Relaxed point defects in MgGe4Nb7C6Ti (Pm)

Each is one defect in a periodic cell, named by the atoms that it adds and removes. Nearby atoms may have rearranged, and its site needn't be the most stable one. Unless it was free, the lattice is the bulk crystal's, which may come from another functional.

One interstitial He atom (C24Ge16HeMg4Nb28Ti4), relaxed in r2SCAN with the lattice free:
77
Lattice="5.4101 6.2671 -0.0051 0 12.5342 0 10.6364 18.8012 16.2913" pbc="T T T"
Mg 0.042 3.131 0.024
Mg 0.042 6.274 0.024
Mg 5.317 6.275 0.015
He 2.676 10.97 -0.002
Mg 5.317 15.665 0.015
Ge 1.766 3.121 2.159
Ge 1.766 6.285 2.159
Ge 4.36 7.844 2.169
Ge 1.674 9.374 2.167
Ge 4.443 10.97 2.182
Ge 1.674 12.566 2.167
Ge 4.36 14.096 2.169
Ge 4.342 17.237 2.173
Nb 7.994 14.105 4.334
Nb 7.992 17.237 4.312
Nb 7.994 20.369 4.334
Nb 7.994 23.504 4.336
Nb 5.286 9.401 4.359
Nb 5.286 12.539 4.359
Nb 5.279 15.67 4.362
Nb 5.279 18.804 4.362
C 6.168 17.237 5.547
C 6.164 10.97 5.553
C 6.165 14.105 5.553
C 8.918 15.674 5.563
C 8.918 18.8 5.563
C 6.165 20.369 5.553
C 8.915 21.937 5.571
C 8.915 25.071 5.571
Nb 7.097 12.538 6.818
Ti 9.796 14.103 6.832
Nb 7.098 15.673 6.811
Ti 9.796 17.237 6.826
Nb 7.098 18.801 6.811
Ti 9.796 20.371 6.832
Nb 7.097 21.936 6.818
Ti 9.796 23.504 6.833
C 8.011 14.104 8.131
C 10.69 15.671 8.124
C 8.012 17.237 8.13
C 10.69 18.804 8.124
C 8.011 20.371 8.131
C 10.69 21.937 8.124
C 8.01 23.504 8.133
C 10.69 25.072 8.124
Nb 6.192 10.97 9.46
Nb 6.191 14.104 9.453
Nb 8.904 15.669 9.451
Nb 6.191 17.237 9.452
Nb 8.904 18.805 9.451
Nb 6.191 20.37 9.453
Nb 8.902 21.94 9.458
Nb 8.902 25.068 9.458
C 9.803 20.372 10.749
C 9.803 26.636 10.749
C 7.095 12.532 10.76
C 7.1 15.671 10.751
C 9.804 17.237 10.75
C 7.1 18.804 10.751
C 7.095 21.942 10.76
C 9.8 23.504 10.756
Nb 8.001 14.102 11.947
Nb 8.001 17.237 11.946
Nb 10.702 18.806 11.939
Nb 8.001 20.372 11.947
Nb 10.709 21.937 11.933
Nb 10.709 25.072 11.933
Nb 10.702 28.202 11.939
Nb 8.003 23.504 11.97
Ge 11.617 20.365 14.136
Ge 11.637 23.504 14.132
Ge 11.617 26.644 14.136
Ge 14.335 28.166 14.141
Ge 11.522 29.771 14.122
Ge 14.335 31.376 14.141
Ge 14.228 25.089 14.154
Ge 14.228 34.453 14.154
